Relaxed structures from a DFT study of an adlayer of OH on W(110)

They can include metastable forms and reference structures, such as a clean host or a free molecule. Learned potentials proposed many of the starting structures, and made any amorphous part.

A slab (H14O14W64), relaxed in rev-vdW-DF2 with the first 32 atoms held:
92
Lattice="10.9878 0 0 -3.6626 10.3594 0 0 0 22.5" pbc="T T F"
W 0 0 6
W 2.747 0 6
W 5.494 0 6
W 8.241 0 6
W -0.916 2.59 6
W 1.831 2.59 6
W 4.578 2.59 6
W 7.325 2.59 6
W -1.831 5.18 6
W 0.916 5.18 6
W 3.663 5.18 6
W 6.41 5.18 6
W -2.747 7.769 6
W 0 7.769 6
W 2.747 7.769 6
W 5.494 7.769 6
W 0.916 1.295 8.243
W 3.663 1.295 8.243
W 6.41 1.295 8.243
W 9.156 1.295 8.243
W 0 3.885 8.243
W 2.747 3.885 8.243
W 5.494 3.885 8.243
W 8.241 3.885 8.243
W -0.916 6.475 8.243
W 1.831 6.475 8.243
W 4.578 6.475 8.243
W 7.325 6.475 8.243
W -1.831 9.064 8.243
W 0.916 9.064 8.243
W 3.663 9.064 8.243
W 6.41 9.064 8.243
W 2.739 0 10.481
W 5.484 0.01 10.466
W 8.237 0.003 10.477
W 1.814 2.592 10.475
W 4.571 2.586 10.511
W 7.295 2.589 10.504
W 10.051 2.598 10.456
W -1.823 5.178 10.507
W 0.912 5.178 10.534
W 3.649 5.176 10.497
W 6.405 5.178 10.482
W 0.009 7.769 10.475
W 2.759 7.762 10.456
W 5.512 7.769 10.505
W 8.239 7.77 10.503
W 7.326 10.351 10.466
W 0.855 1.335 12.599
W 9.158 1.276 12.605
W 0.957 9.047 12.6
W 3.648 9.105 12.598
W 3.606 1.311 12.697
W 2.723 3.879 12.709
W 5.469 3.903 12.694
W 8.196 3.9 12.69
W -0.901 6.514 12.704
W 4.597 6.462 12.676
W 7.332 6.48 12.681
W -1.801 9.054 12.689
W 6.363 1.199 12.776
W -0.038 3.784 12.765
W 1.848 6.592 12.75
W 6.43 9.18 12.762
O 7.892 1.294 14.344
O 9.553 3.929 14.339
O 5.973 6.511 14.338
O -0.289 9.073 14.339
O 2.09 1.24 14.352
O 4.955 1.329 14.371
O 6.827 3.84 14.355
O 1.356 3.916 14.361
O 4.094 3.896 14.363
O 0.459 6.446 14.384
O 3.252 6.444 14.383
O 8.7 6.449 14.361
O -3.142 9.015 14.41
O 4.9 9.028 14.372
H 1.982 2.094 14.831
H 4.851 2.192 14.837
H -1.554 4.793 14.804
H 1.198 4.76 14.849
H 3.956 4.755 14.829
H -2.437 7.304 14.829
H 5.834 7.359 14.82
H -0.347 9.912 14.846
H 4.755 9.896 14.821
H 7.793 2.123 14.863
H 6.717 4.682 14.854
H 0.308 7.3 14.855
H 3.295 7.279 14.893
H -3.079 9.844 14.928

A slab (H14O14W64), relaxed in rev-vdW-DF2 with the first 32 atoms held:
92
Lattice="10.9878 0 0 -3.6626 10.3594 0 0 0 22.5" pbc="T T F"
W 0 0 6
W 2.747 0 6
W 5.494 0 6
W 8.241 0 6
W -0.916 2.59 6
W 1.831 2.59 6
W 4.578 2.59 6
W 7.325 2.59 6
W -1.831 5.18 6
W 0.916 5.18 6
W 3.663 5.18 6
W 6.41 5.18 6
W -2.747 7.769 6
W 0 7.769 6
W 2.747 7.769 6
W 5.494 7.769 6
W 0.916 1.295 8.243
W 3.663 1.295 8.243
W 6.41 1.295 8.243
W 9.156 1.295 8.243
W 0 3.885 8.243
W 2.747 3.885 8.243
W 5.494 3.885 8.243
W 8.241 3.885 8.243
W -0.916 6.475 8.243
W 1.831 6.475 8.243
W 4.578 6.475 8.243
W 7.325 6.475 8.243
W -1.831 9.064 8.243
W 0.916 9.064 8.243
W 3.663 9.064 8.243
W 6.41 9.064 8.243
W 5.491 0 10.433
W 2.734 0.015 10.48
W 10.983 0.001 10.504
W 1.812 2.602 10.487
W 4.568 2.596 10.467
W 7.315 2.58 10.489
W 10.061 2.587 10.501
W 0.915 5.195 10.506
W 3.66 5.177 10.506
W 6.402 5.161 10.507
W 9.152 5.179 10.497
W -2.746 7.772 10.502
W 0.002 7.781 10.486
W 2.75 7.763 10.465
W 5.503 7.758 10.487
W 4.581 10.346 10.478
W 3.678 1.292 12.59
W 6.372 1.267 12.642
W 0.934 9.108 12.636
W 3.632 9.081 12.588
W 0.902 1.309 12.707
W 9.156 1.282 12.72
W -0.022 3.905 12.687
W 2.711 3.921 12.687
W 8.196 3.875 12.709
W -0.888 6.51 12.697
W 4.595 6.455 12.68
W 7.322 6.47 12.681
W -1.845 9.098 12.714
W 6.401 9.073 12.699
W 5.457 3.779 12.768
W 1.845 6.593 12.751
O 2.427 1.311 14.33
O 7.677 1.259 14.348
O 1.339 3.927 14.339
O 9.587 3.909 14.34
O -2.281 6.461 14.341
O 4.875 9.009 14.348
O -0.457 1.298 14.394
O 6.848 3.839 14.388
O 4.056 3.875 14.355
O 5.967 6.413 14.354
O 0.46 6.497 14.389
O 3.248 6.457 14.387
O 7.767 9.012 14.399
O -0.363 9.073 14.358
H 2.381 2.149 14.84
H 7.542 2.107 14.834
H 3.958 4.735 14.827
H -1.539 4.758 14.822
H 1.204 4.774 14.827
H -2.434 7.304 14.83
H 5.848 7.256 14.847
H -0.476 9.93 14.829
H 4.741 9.868 14.815
H -0.568 2.145 14.881
H 6.702 4.686 14.872
H 3.295 7.301 14.881
H 0.3 7.353 14.854
H -3.341 9.855 14.891

A slab (H14O14W64), relaxed in rev-vdW-DF2 with the first 32 atoms held:
92
Lattice="10.9878 0 0 -3.6626 10.3594 0 0 0 22.5" pbc="T T F"
W 0 0 6
W 2.747 0 6
W 5.494 0 6
W 8.241 0 6
W -0.916 2.59 6
W 1.831 2.59 6
W 4.578 2.59 6
W 7.325 2.59 6
W -1.831 5.18 6
W 0.916 5.18 6
W 3.663 5.18 6
W 6.41 5.18 6
W -2.747 7.769 6
W 0 7.769 6
W 2.747 7.769 6
W 5.494 7.769 6
W 0.916 1.295 8.243
W 3.663 1.295 8.243
W 6.41 1.295 8.243
W 9.156 1.295 8.243
W 0 3.885 8.243
W 2.747 3.885 8.243
W 5.494 3.885 8.243
W 8.241 3.885 8.243
W -0.916 6.475 8.243
W 1.831 6.475 8.243
W 4.578 6.475 8.243
W 7.325 6.475 8.243
W -1.831 9.064 8.243
W 0.916 9.064 8.243
W 3.663 9.064 8.243
W 6.41 9.064 8.243
W 8.237 -0.001 10.498
W 10.983 0.005 10.478
W 1.814 2.596 10.465
W 4.575 2.583 10.481
W 7.323 2.591 10.502
W 10.06 2.614 10.509
W 0.928 5.171 10.463
W 3.667 5.155 10.508
W 6.406 5.179 10.498
W 9.152 5.184 10.479
W -0.017 7.776 10.465
W 2.744 7.763 10.481
W 5.492 7.771 10.502
W 8.229 7.794 10.509
W 1.836 10.335 10.508
W -0.903 10.35 10.463
W 0.934 1.279 12.588
W 3.628 1.315 12.601
W -0.897 6.459 12.588
W 1.796 6.494 12.601
W 6.402 1.301 12.696
W 9.148 1.302 12.694
W 5.486 3.877 12.711
W 8.237 3.919 12.712
W 4.57 6.481 12.696
W 7.317 6.481 12.694
W 3.654 9.056 12.711
W 6.405 9.098 12.712
W 2.746 3.767 12.755
W -0.006 4.013 12.759
W 0.914 8.947 12.755
W -1.838 9.193 12.759
O 4.923 1.215 14.31
O -0.353 1.368 14.325
O 3.091 6.394 14.309
O -2.184 6.547 14.325
O 7.781 1.275 14.384
O 4.119 3.839 14.388
O 1.378 3.948 14.377
O 6.859 3.874 14.368
O 9.601 3.874 14.401
O 5.95 6.455 14.384
O 2.287 9.019 14.388
O -0.453 9.128 14.377
O 5.027 9.053 14.368
O 7.769 9.053 14.401
H 4.794 2.051 14.816
H -0.572 2.204 14.8
H 2.962 7.231 14.816
H -2.402 7.384 14.8
H 7.657 2.122 14.872
H 1.432 3.119 14.898
H -1.498 4.719 14.892
H 3.929 4.68 14.867
H 6.708 4.72 14.851
H 5.826 7.302 14.871
H -0.399 8.3 14.898
H -3.329 9.898 14.892
H 2.099 9.86 14.867
H 4.876 9.9 14.851

A slab (H16O16W64), relaxed in rev-vdW-DF2 with the first 32 atoms held:
96
Lattice="10.9878 0 0 -3.6626 10.3594 0 0 0 22.5" pbc="T T F"
W 0 0 6
W 2.747 0 6
W 5.494 0 6
W 8.241 0 6
W -0.916 2.59 6
W 1.831 2.59 6
W 4.578 2.59 6
W 7.325 2.59 6
W -1.831 5.18 6
W 0.916 5.18 6
W 3.663 5.18 6
W 6.41 5.18 6
W -2.747 7.769 6
W 0 7.769 6
W 2.747 7.769 6
W 5.494 7.769 6
W 0.916 1.295 8.243
W 3.663 1.295 8.243
W 6.41 1.295 8.243
W 9.156 1.295 8.243
W 0 3.885 8.243
W 2.747 3.885 8.243
W 5.494 3.885 8.243
W 8.241 3.885 8.243
W -0.916 6.475 8.243
W 1.831 6.475 8.243
W 4.578 6.475 8.243
W 7.325 6.475 8.243
W -1.831 9.064 8.243
W 0.916 9.064 8.243
W 3.663 9.064 8.243
W 6.41 9.064 8.243
W 2.74 0.001 10.484
W 5.487 0.001 10.485
W 8.234 0.001 10.484
W 10.981 0.001 10.484
W 1.825 2.591 10.484
W 4.572 2.591 10.483
W 7.319 2.591 10.483
W 10.066 2.591 10.484
W 0.909 5.181 10.484
W 3.656 5.181 10.485
W 6.403 5.181 10.485
W 9.15 5.181 10.484
W -0.006 7.771 10.484
W 2.74 7.77 10.483
W 5.488 7.771 10.484
W 8.235 7.771 10.484
W 0.902 1.306 12.683
W 3.648 1.306 12.683
W 6.395 1.307 12.683
W 9.142 1.307 12.683
W -0.014 3.896 12.683
W 2.733 3.895 12.683
W 5.481 3.894 12.683
W 8.227 3.895 12.683
W -0.931 6.485 12.684
W 1.817 6.486 12.683
W 4.563 6.487 12.683
W 7.311 6.486 12.683
W -1.845 9.076 12.683
W 0.902 9.075 12.683
W 3.649 9.074 12.682
W 6.396 9.075 12.683
O 5.939 6.456 14.35
O -0.47 9.046 14.35
O 2.277 9.046 14.35
O 2.276 1.276 14.351
O 5.023 1.276 14.35
O 7.77 1.276 14.35
O 10.517 1.276 14.35
O 1.361 3.866 14.351
O 4.108 3.867 14.35
O 6.855 3.866 14.351
O 9.603 3.866 14.351
O 0.446 6.456 14.35
O 3.192 6.456 14.351
O 8.687 6.457 14.351
O 5.024 9.047 14.35
O 7.771 9.047 14.35
H -0.588 2.126 14.835
H 2.158 2.126 14.836
H 4.904 2.126 14.835
H 7.651 2.126 14.835
H -1.503 4.715 14.836
H 1.242 4.716 14.835
H 3.989 4.717 14.834
H 6.735 4.716 14.835
H -2.421 7.307 14.836
H 0.327 7.306 14.835
H 3.074 7.306 14.836
H 5.821 7.305 14.835
H -3.337 9.897 14.834
H -0.589 9.896 14.834
H 2.158 9.896 14.834
H 4.904 9.897 14.834

A slab (H17O17W64), relaxed in rev-vdW-DF2 with the first 32 atoms held:
98
Lattice="10.9878 0 0 -3.6626 10.3594 0 0 0 22.5" pbc="T T F"
W 0 0 6
W 2.747 0 6
W 5.494 0 6
W 8.241 0 6
W -0.916 2.59 6
W 1.831 2.59 6
W 4.578 2.59 6
W 7.325 2.59 6
W -1.831 5.18 6
W 0.916 5.18 6
W 3.663 5.18 6
W 6.41 5.18 6
W -2.747 7.769 6
W 0 7.769 6
W 2.747 7.769 6
W 5.494 7.769 6
W 0.916 1.295 8.243
W 3.663 1.295 8.243
W 6.41 1.295 8.243
W 9.156 1.295 8.243
W 0 3.885 8.243
W 2.747 3.885 8.243
W 5.494 3.885 8.243
W 8.241 3.885 8.243
W -0.916 6.475 8.243
W 1.831 6.475 8.243
W 4.578 6.475 8.243
W 7.325 6.475 8.243
W -1.831 9.064 8.243
W 0.916 9.064 8.243
W 3.663 9.064 8.243
W 6.41 9.064 8.243
W 7.335 2.579 10.447
W 10.049 2.598 10.445
W 2.759 0.002 10.544
W 5.488 0.004 10.493
W 8.243 0 10.484
W 1.838 2.599 10.481
W 4.565 2.58 10.484
W 0.909 5.175 10.489
W 3.649 5.181 10.531
W 6.397 5.187 10.492
W 9.145 5.181 10.481
W -2.744 7.769 10.488
W -0.011 7.77 10.478
W 2.752 7.769 10.479
W 5.493 7.776 10.477
W -3.652 10.353 10.493
W 0.835 1.336 12.578
W 5.565 3.852 12.591
W 6.421 1.321 12.681
W 9.153 1.301 12.67
W -0.039 3.86 12.682
W 8.229 3.886 12.67
W -0.958 6.484 12.666
W 1.779 6.491 12.683
W 7.313 6.487 12.696
W 0.947 9.041 12.667
W 3.687 9.07 12.679
W 6.409 9.066 12.688
W 3.764 1.415 12.839
W 2.639 3.811 12.797
W 4.569 6.548 12.756
W -1.831 9.038 12.79
O 4.247 4.769 13.861
O 2.131 0.486 13.966
O 7.816 1.292 14.348
O 9.564 3.85 14.343
O 0.42 6.372 14.329
O 3.098 6.751 14.316
O 2.318 9.117 14.323
O -0.41 1.294 14.375
O 6.823 3.805 14.38
O 1.227 4.002 14.397
O 8.685 6.362 14.369
O 5.977 6.535 14.393
O -0.336 8.747 14.394
O 7.718 8.931 14.423
O 5.036 9.132 14.354
O 5.143 1.068 14.459
O 3.28 2.668 14.495
H 2.879 7.637 14.714
H -0.576 2.154 14.827
H 7.698 2.153 14.815
H -1.549 4.71 14.813
H 6.753 4.675 14.834
H 1.026 4.903 14.771
H 4.255 4.854 14.837
H 0.262 7.248 14.778
H 2.155 10.003 14.756
H 4.886 10.003 14.796
H 1.876 0.586 14.907
H -2.431 7.19 14.883
H 5.928 7.394 14.869
H 7.506 9.771 14.893
H 5.057 1.864 15.024
H 2.422 2.635 14.972
H -0.255 9.495 15.017

A slab (H17O17W64), relaxed in rev-vdW-DF2 with the first 32 atoms held:
98
Lattice="10.9878 0 0 -3.6626 10.3594 0 0 0 22.5" pbc="T T F"
W 0 0 6
W 2.747 0 6
W 5.494 0 6
W 8.241 0 6
W -0.916 2.59 6
W 1.831 2.59 6
W 4.578 2.59 6
W 7.325 2.59 6
W -1.831 5.18 6
W 0.916 5.18 6
W 3.663 5.18 6
W 6.41 5.18 6
W -2.747 7.769 6
W 0 7.769 6
W 2.747 7.769 6
W 5.494 7.769 6
W 0.916 1.295 8.243
W 3.663 1.295 8.243
W 6.41 1.295 8.243
W 9.156 1.295 8.243
W 0 3.885 8.243
W 2.747 3.885 8.243
W 5.494 3.885 8.243
W 8.241 3.885 8.243
W -0.916 6.475 8.243
W 1.831 6.475 8.243
W 4.578 6.475 8.243
W 7.325 6.475 8.243
W -1.831 9.064 8.243
W 0.916 9.064 8.243
W 3.663 9.064 8.243
W 6.41 9.064 8.243
W 7.308 2.609 10.447
W 6.423 5.176 10.447
W 2.742 0.01 10.479
W 5.498 0.005 10.481
W -0.909 2.581 10.49
W 1.833 2.589 10.491
W 4.574 2.601 10.476
W -1.83 5.182 10.476
W 0.907 5.175 10.483
W 3.651 5.184 10.5
W -2.75 7.775 10.49
W 0.003 7.765 10.483
W 2.744 7.78 10.53
W 5.502 7.786 10.493
W 4.573 10.35 10.481
W 7.327 10.348 10.536
W 9.089 1.351 12.572
W 4.633 6.415 12.598
W 3.659 1.328 12.659
W 6.408 1.329 12.681
W -0.028 3.867 12.702
W 2.711 3.877 12.705
W 5.484 3.897 12.665
W 8.239 3.899 12.674
W -0.915 6.443 12.673
W 1.774 6.463 12.748
W 7.303 6.461 12.685
W -1.806 9.045 12.665
W 0.895 9.111 12.677
W 0.945 1.293 12.788
W 6.353 8.939 12.834
W 3.702 9.195 12.803
O 3.342 7.356 13.875
O 10.315 0.521 14.019
O 4.187 0.051 14.331
O 8.585 2.534 14.309
O 5.962 2.649 14.333
O 7.816 5.163 14.348
O -1.402 7.73 14.317
O 1.084 7.776 14.307
O 1.697 0.002 14.404
O 6.7 0.097 14.392
O 3.376 2.61 14.402
O 0.452 2.65 14.433
O 2.197 5.132 14.415
O -0.474 5.17 14.367
O 5.097 5.245 14.383
O 7.128 7.748 14.455
O 5.007 8.985 14.47
H 7.707 2.42 14.747
H 0.172 7.692 14.698
H 10.29 1.123 14.808
H 5.094 2.493 14.786
H -1.322 4.988 14.838
H 4.259 5.023 14.846
H 6.972 4.977 14.824
H 1.302 5.088 14.835
H 3.257 7.317 14.85
H -2.287 7.588 14.757
H -0.351 10.241 14.773
H 2.125 10.335 14.769
H 2.712 2.189 14.982
H 1.128 3.093 14.978
H 6.348 7.578 15.024
H 4.891 9.823 14.961
H -2.702 10.068 14.978

A slab (H17O17W64), relaxed in rev-vdW-DF2 with the first 32 atoms held:
98
Lattice="10.9878 0 0 -3.6626 10.3594 0 0 0 22.5" pbc="T T F"
W 0 0 6
W 2.747 0 6
W 5.494 0 6
W 8.241 0 6
W -0.916 2.59 6
W 1.831 2.59 6
W 4.578 2.59 6
W 7.325 2.59 6
W -1.831 5.18 6
W 0.916 5.18 6
W 3.663 5.18 6
W 6.41 5.18 6
W -2.747 7.769 6
W 0 7.769 6
W 2.747 7.769 6
W 5.494 7.769 6
W 0.916 1.295 8.243
W 3.663 1.295 8.243
W 6.41 1.295 8.243
W 9.156 1.295 8.243
W 0 3.885 8.243
W 2.747 3.885 8.243
W 5.494 3.885 8.243
W 8.241 3.885 8.243
W -0.916 6.475 8.243
W 1.831 6.475 8.243
W 4.578 6.475 8.243
W 7.325 6.475 8.243
W -1.831 9.064 8.243
W 0.916 9.064 8.243
W 3.663 9.064 8.243
W 6.41 9.064 8.243
W 7.338 2.585 10.447
W 6.399 5.198 10.439
W 8.249 0.002 10.479
W 10.982 0 10.505
W 1.82 2.603 10.489
W 4.561 2.585 10.466
W 10.071 2.575 10.537
W -1.831 5.184 10.501
W 0.939 5.159 10.459
W 3.652 5.179 10.468
W -2.747 7.779 10.541
W 0.006 7.779 10.502
W 2.735 7.769 10.462
W 5.511 7.761 10.466
W 1.822 10.349 10.501
W -0.91 10.353 10.504
W 3.704 1.382 12.642
W 5.524 3.888 12.638
W 8.18 3.934 12.608
W -0.841 6.4 12.603
W 4.559 6.45 12.645
W 3.699 9.014 12.614
W 0.942 1.267 12.698
W 6.423 1.388 12.672
W 2.79 3.928 12.707
W 1.851 6.474 12.709
W 6.367 9.057 12.729
W 9.019 1.139 12.846
W 0.02 3.883 12.756
W 7.28 6.42 12.801
W 0.909 8.972 12.841
W -1.773 9.184 12.812
O 9.441 2.938 13.909
O -2.136 7.362 13.901
O 5.035 0.438 13.999
O 0.781 2.638 14.287
O 2.233 5.174 14.347
O 6.532 7.697 14.322
O 1.227 0.054 14.411
O 7.519 1.405 14.424
O 3.272 2.573 14.37
O 7.778 5.029 14.426
O -0.427 5.254 14.419
O 1.66 7.732 14.429
O -0.437 9.019 14.474
O 6.077 10.306 14.46
H 1.69 2.692 14.704
O 5.439 3.845 14.714
O 4.464 6.315 14.734
H 5.674 7.356 14.742
O 3.764 9.208 14.67
H 7.387 0.506 14.845
H 4.111 2.929 14.8
H 8.667 5.196 14.818
H 0.463 5.323 14.843
H 3.042 5.608 14.788
H -3.358 10.307 14.787
H 9.485 2.984 14.887
H -2.154 7.411 14.879
H 5.32 9.853 14.931
H 5.088 0.544 14.971
H 4.905 5.442 14.957
H 0.873 7.597 14.999
H -0.66 9.844 14.958
H 6.345 3.965 15.073
H 3.208 8.511 15.082

A slab (H20O20W64), relaxed in rev-vdW-DF2 with the first 32 atoms held:
104
Lattice="10.9878 0 0 -3.6626 10.3594 0 0 0 22.5" pbc="T T F"
W 0 0 6
W 2.747 0 6
W 5.494 0 6
W 8.241 0 6
W -0.916 2.59 6
W 1.831 2.59 6
W 4.578 2.59 6
W 7.325 2.59 6
W -1.831 5.18 6
W 0.916 5.18 6
W 3.663 5.18 6
W 6.41 5.18 6
W -2.747 7.769 6
W 0 7.769 6
W 2.747 7.769 6
W 5.494 7.769 6
W 0.916 1.295 8.243
W 3.663 1.295 8.243
W 6.41 1.295 8.243
W 9.156 1.295 8.243
W 0 3.885 8.243
W 2.747 3.885 8.243
W 5.494 3.885 8.243
W 8.241 3.885 8.243
W -0.916 6.475 8.243
W 1.831 6.475 8.243
W 4.578 6.475 8.243
W 7.325 6.475 8.243
W -1.831 9.064 8.243
W 0.916 9.064 8.243
W 3.663 9.064 8.243
W 6.41 9.064 8.243
W -0.914 2.604 10.482
W 1.833 2.604 10.482
W 4.58 2.604 10.482
W 7.327 2.604 10.482
W -1.804 5.167 10.46
W 0.943 5.167 10.46
W 3.69 5.167 10.46
W 6.437 5.167 10.46
W -0.022 7.802 10.452
W 2.725 7.802 10.452
W 5.472 7.802 10.452
W 8.219 7.802 10.452
W 2.737 -0.001 10.572
W 5.484 0 10.572
W 8.231 0 10.572
W 10.978 0 10.572
W -1.018 6.447 12.557
W 1.728 6.447 12.557
W 4.475 6.447 12.557
W 7.222 6.447 12.557
W 0.856 1.417 12.743
W 3.603 1.417 12.744
W 6.35 1.417 12.743
W 9.097 1.417 12.744
W 0.124 3.887 12.781
W 2.871 3.887 12.781
W 5.618 3.887 12.781
W 8.365 3.887 12.781
W -1.871 8.863 12.859
W 0.877 8.863 12.859
W 3.623 8.863 12.859
W 6.371 8.863 12.859
O -1.187 4.976 13.933
O 1.56 4.976 13.933
O 4.307 4.976 13.933
O 7.054 4.976 13.933
O 2.139 0.361 13.963
O 4.886 0.361 13.963
O 7.633 0.361 13.963
O 10.38 0.361 13.963
O 0.497 2.656 14.517
O 3.243 2.656 14.518
O 5.991 2.656 14.517
O 8.737 2.656 14.518
O -0.467 8.641 14.48
O 2.28 8.642 14.48
O 5.027 8.642 14.48
O 7.774 8.642 14.481
H 2.255 0.202 14.923
H 5.003 0.201 14.923
H 7.749 0.202 14.923
H 10.496 0.201 14.923
H -0.385 2.587 14.957
H 2.361 2.587 14.957
H 5.109 2.587 14.957
H 7.855 2.587 14.957
H -0.411 7.816 15.038
H 2.336 7.816 15.039
H 5.083 7.816 15.038
H 7.83 7.816 15.039
H -0.538 5.709 15.447
H 2.209 5.708 15.448
H 4.956 5.709 15.447
H 7.703 5.708 15.448
O -0.459 6.428 16.124
O 2.288 6.428 16.125
O 5.035 6.428 16.124
O 7.782 6.428 16.125
H 0.466 6.385 16.462
H 3.213 6.385 16.463
H 5.96 6.385 16.462
H 8.707 6.385 16.463

A slab (H20O20W64), relaxed in rev-vdW-DF2 with the first 32 atoms held:
104
Lattice="10.9878 0 0 -3.6626 10.3594 0 0 0 22.5" pbc="T T F"
W 0 0 6
W 2.747 0 6
W 5.494 0 6
W 8.241 0 6
W -0.916 2.59 6
W 1.831 2.59 6
W 4.578 2.59 6
W 7.325 2.59 6
W -1.831 5.18 6
W 0.916 5.18 6
W 3.663 5.18 6
W 6.41 5.18 6
W -2.747 7.769 6
W 0 7.769 6
W 2.747 7.769 6
W 5.494 7.769 6
W 0.916 1.295 8.243
W 3.663 1.295 8.243
W 6.41 1.295 8.243
W 9.156 1.295 8.243
W 0 3.885 8.243
W 2.747 3.885 8.243
W 5.494 3.885 8.243
W 8.241 3.885 8.243
W -0.916 6.475 8.243
W 1.831 6.475 8.243
W 4.578 6.475 8.243
W 7.325 6.475 8.243
W -1.831 9.064 8.243
W 0.916 9.064 8.243
W 3.663 9.064 8.243
W 6.41 9.064 8.243
W 0.923 5.163 10.432
W 6.416 5.163 10.432
W 2.738 0.001 10.497
W 8.232 0.001 10.497
W 1.821 2.602 10.542
W 4.57 2.585 10.54
W 7.315 2.602 10.542
W 10.064 2.585 10.54
W -1.829 5.173 10.456
W 3.665 5.173 10.456
W -0.007 7.787 10.458
W 2.74 7.783 10.469
W 5.487 7.787 10.458
W 8.234 7.783 10.469
W -3.649 10.355 10.514
W 1.845 10.355 10.514
W -0.846 6.434 12.578
W 1.845 6.442 12.619
W 4.648 6.434 12.578
W 7.339 6.442 12.619
W 3.693 1.202 12.686
W 9.187 1.202 12.686
W 0.818 8.997 12.741
W 6.311 8.997 12.741
W 0.991 1.286 12.769
W 6.485 1.286 12.769
W -0.082 4.024 12.775
W 2.75 3.987 12.779
W 5.411 4.024 12.775
W 8.244 3.987 12.779
W -1.915 9.027 12.774
W 3.579 9.027 12.774
O -2.159 7.297 13.782
O 3.335 7.297 13.782
O 1.257 3.056 13.985
O 6.751 3.057 13.985
O 4.021 3.365 14.338
O 9.515 3.365 14.337
O 2.405 1.094 14.376
O 5.05 1.123 14.352
O 7.899 1.094 14.376
O 10.544 1.123 14.352
O 2.179 5.288 14.429
O 7.673 5.288 14.429
O -0.348 5.466 14.431
O 5.147 5.466 14.431
O -0.494 9.1 14.418
O 5 9.101 14.418
O 2.133 9.165 14.386
O 7.627 9.165 14.385
H 1.873 10.069 14.732
H 7.367 10.069 14.732
H 2.635 0.197 14.751
H 8.128 0.197 14.751
H 4.765 1.962 14.8
H 10.259 1.962 14.8
H 1.51 2.899 14.919
H 7.004 2.899 14.919
H -1.287 4.16 14.91
H 4.207 4.16 14.91
H 0.526 5.65 14.858
H 6.02 5.65 14.858
H 2.898 5.795 14.866
H 8.392 5.795 14.866
H -0.441 8.31 15.004
H 5.052 8.311 15.004
H 1.627 8.036 15.642
H 7.122 8.035 15.644
O 1.053 7.459 16.217
O 6.548 7.459 16.22
H 1.161 7.801 17.119
H 6.661 7.798 17.122

A slab (H20O20W64), relaxed in rev-vdW-DF2 with the first 32 atoms held:
104
Lattice="10.9878 0 0 -3.6626 10.3594 0 0 0 22.5" pbc="T T F"
W 0 0 6
W 2.747 0 6
W 5.494 0 6
W 8.241 0 6
W -0.916 2.59 6
W 1.831 2.59 6
W 4.578 2.59 6
W 7.325 2.59 6
W -1.831 5.18 6
W 0.916 5.18 6
W 3.663 5.18 6
W 6.41 5.18 6
W -2.747 7.769 6
W 0 7.769 6
W 2.747 7.769 6
W 5.494 7.769 6
W 0.916 1.295 8.243
W 3.663 1.295 8.243
W 6.41 1.295 8.243
W 9.156 1.295 8.243
W 0 3.885 8.243
W 2.747 3.885 8.243
W 5.494 3.885 8.243
W 8.241 3.885 8.243
W -0.916 6.475 8.243
W 1.831 6.475 8.243
W 4.578 6.475 8.243
W 7.325 6.475 8.243
W -1.831 9.064 8.243
W 0.916 9.064 8.243
W 3.663 9.064 8.243
W 6.41 9.064 8.243
W 0.938 5.174 10.444
W 6.413 5.183 10.415
W 9.149 5.175 10.442
W 5.527 0.002 10.469
W -0.909 2.578 10.548
W 1.809 2.585 10.499
W 4.576 2.597 10.473
W 7.321 2.57 10.497
W 3.639 5.2 10.461
W 0.033 7.785 10.499
W 2.737 7.774 10.524
W 5.503 7.779 10.501
W 8.235 7.781 10.533
W 4.608 10.344 10.522
W -3.65 10.355 10.547
W -0.915 10.351 10.454
W -0.851 6.359 12.532
W 3.719 1.244 12.621
W 4.584 6.414 12.583
W 6.535 1.277 12.694
W -0.005 4.022 12.713
W 2.695 3.966 12.7
W 5.436 4.013 12.665
W 8.147 3.956 12.656
W 7.319 6.354 12.732
W -1.814 9.098 12.749
W 0.906 9.193 12.731
W 1.035 1.249 12.78
W 9.259 1.221 12.81
W 3.635 9.048 12.793
W 1.847 6.437 12.916
W 6.336 8.985 12.865
O -2.077 7.298 13.835
O 4.076 2.907 13.868
O 6.637 2.991 13.921
O 9.457 3.047 13.911
O 3.397 7.352 13.912
O 1.214 3.104 14.069
O 6.365 7.304 14.329
O 2.503 1.062 14.378
O 7.862 1.15 14.409
O 7.836 5.095 14.443
O -0.574 5.231 14.426
O 5.007 5.18 14.418
O -0.386 9.076 14.395
O -3.173 9.237 14.421
O 2.231 9.503 14.396
O -0.316 1.08 14.487
O 2.495 5.062 14.518
O 4.966 9.242 14.507
H 2.708 0.151 14.725
H 8.778 5.263 14.735
H 8.041 0.253 14.808
H 4.28 2.622 14.809
H 1.565 3.622 14.847
H 3.445 5.237 14.796
H 0.112 5.848 14.85
H -2.022 7.394 14.807
H -3.413 10.139 14.799
H 6.781 3.005 14.89
H 9.313 3.127 14.877
H 5.786 5.569 14.868
O 1.023 7.068 14.931
H 7 7.785 14.921
H 0.008 8.265 14.859
H 2.186 8.686 14.947
H -0.173 1.877 15.029
H 4.928 8.382 14.976
H 5.369 0.75 15.464
H 1.702 6.723 15.54
O 5.06 1.535 15.989
H 4.296 1.2 16.49
